Relaxed surfaces of Al3Ru4Ga2Li2 (I4/mmm)

Miller indices refer to the conventional cell with roughly a = 3.0 Å, c = 34.1 Å. A slab's termination, or an adsorbate's site, needn't be the most stable one. Unless it was free, the lattice is the bulk crystal's, which may come from another functional.

A (001) slab with O added as an adsorbate (Al12Ga8Li8ORu16), relaxed in r2SCAN+rVV10 with the first 32 atoms held:
45
Lattice="6.0119 0 0 0 6.0119 0 0 0 29.3534" pbc="T T F"
Li 0 0 5.843
Li 3.006 0 5.843
Li 0 3.006 5.843
Li 3.006 3.006 5.843
Ga 1.503 1.503 7.539
Ga 4.509 1.503 7.539
Ga 1.503 4.509 7.539
Ga 4.509 4.509 7.539
Ru 0 0 8.999
Ru 3.006 0 8.999
Ru 0 3.006 8.999
Ru 3.006 3.006 8.999
Al 1.503 1.503 10.494
Al 4.509 1.503 10.494
Al 1.503 4.509 10.494
Al 4.509 4.509 10.494
Ru 0 0 11.963
Ru 3.006 0 11.963
Ru 0 3.006 11.963
Ru 3.006 3.006 11.963
Al 1.503 1.503 13.427
Al 4.509 1.503 13.427
Al 1.503 4.509 13.427
Al 4.509 4.509 13.427
Ru 0 0 14.89
Ru 3.006 0 14.89
Ru 0 3.006 14.89
Ru 3.006 3.006 14.89
Al 1.503 1.503 16.36
Al 4.509 1.503 16.36
Al 1.503 4.509 16.36
Al 4.509 4.509 16.36
Ru 3.027 3.027 17.867
Ru 5.991 3.027 17.867
Ru 3.027 5.991 17.867
Ru 5.991 5.991 17.867
Ga 1.503 1.503 19.17
Ga 4.509 1.503 19.238
Ga 1.503 4.509 19.238
Ga 4.509 4.509 19.452
Li 0.159 0.159 21.077
Li 2.847 0.159 21.077
O 1.503 1.503 21.11
Li 0.159 2.847 21.077
Li 2.847 2.847 21.077

A (001) slab with H2O added as an adsorbate (Al12Ga8H2Li8ORu16), relaxed in r2SCAN+rVV10 with the first 32 atoms held:
47
Lattice="6.0119 0 0 0 6.0119 0 0 0 29.3534" pbc="T T F"
Li 0 0 5.843
Li 3.006 0 5.843
Li 0 3.006 5.843
Li 3.006 3.006 5.843
Ga 1.503 1.503 7.539
Ga 4.509 1.503 7.539
Ga 1.503 4.509 7.539
Ga 4.509 4.509 7.539
Ru 0 0 8.999
Ru 3.006 0 8.999
Ru 0 3.006 8.999
Ru 3.006 3.006 8.999
Al 1.503 1.503 10.494
Al 4.509 1.503 10.494
Al 1.503 4.509 10.494
Al 4.509 4.509 10.494
Ru 0 0 11.963
Ru 3.006 0 11.963
Ru 0 3.006 11.963
Ru 3.006 3.006 11.963
Al 1.503 1.503 13.427
Al 4.509 1.503 13.427
Al 1.503 4.509 13.427
Al 4.509 4.509 13.427
Ru 0 0 14.89
Ru 3.006 0 14.89
Ru 0 3.006 14.89
Ru 3.006 3.006 14.89
Al 1.503 1.503 16.36
Al 4.509 1.503 16.36
Al 1.503 4.509 16.36
Al 4.509 4.509 16.36
Ru 3.043 3.006 17.824
Ru 5.975 3.006 17.824
Ru 0.02 0 17.892
Ru 2.986 0 17.892
Ga 4.509 1.478 19.332
Ga 1.503 1.586 19.264
Ga 1.503 4.427 19.263
Ga 4.509 4.534 19.333
Li 3.06 3.007 20.974
Li 5.957 3.007 20.974
Li 0.072 6.011 21.078
Li 2.934 6.011 21.078
O 1.503 0.013 22.544
H 1.503 0.817 23.09
H 1.503 5.252 23.134

A (001) slab with H2O added as an adsorbate (Al12Ga8H2Li8ORu16), relaxed in r2SCAN+rVV10 with the first 32 atoms held:
47
Lattice="6.0119 0 0 0 6.0119 0 0 0 29.3534" pbc="T T F"
Li 0 0 5.843
Li 3.006 0 5.843
Li 0 3.006 5.843
Li 3.006 3.006 5.843
Ga 1.503 1.503 7.539
Ga 4.509 1.503 7.539
Ga 1.503 4.509 7.539
Ga 4.509 4.509 7.539
Ru 0 0 8.999
Ru 3.006 0 8.999
Ru 0 3.006 8.999
Ru 3.006 3.006 8.999
Al 1.503 1.503 10.494
Al 4.509 1.503 10.494
Al 1.503 4.509 10.494
Al 4.509 4.509 10.494
Ru 0 0 11.963
Ru 3.006 0 11.963
Ru 0 3.006 11.963
Ru 3.006 3.006 11.963
Al 1.503 1.503 13.427
Al 4.509 1.503 13.427
Al 1.503 4.509 13.427
Al 4.509 4.509 13.427
Ru 0 0 14.89
Ru 3.006 0 14.89
Ru 0 3.006 14.89
Ru 3.006 3.006 14.89
Al 1.503 1.503 16.36
Al 4.509 1.503 16.36
Al 1.503 4.509 16.36
Al 4.509 4.509 16.36
Ru 3.006 0.005 17.848
Ru 3.007 3.001 17.828
Ru 0 3.011 17.867
Ru 0.001 6.006 17.874
Ga 1.51 1.509 19.309
Ga 4.502 1.507 19.313
Ga 1.528 4.503 19.308
Ga 4.484 4.505 19.304
Li 6.011 3.009 20.949
Li 3.007 0.01 20.964
Li 3.008 2.997 21.003
Li 6.011 0.025 21.169
O 0.045 5.508 23.061
H 0.816 4.933 23.186
H 5.29 4.951 23.264
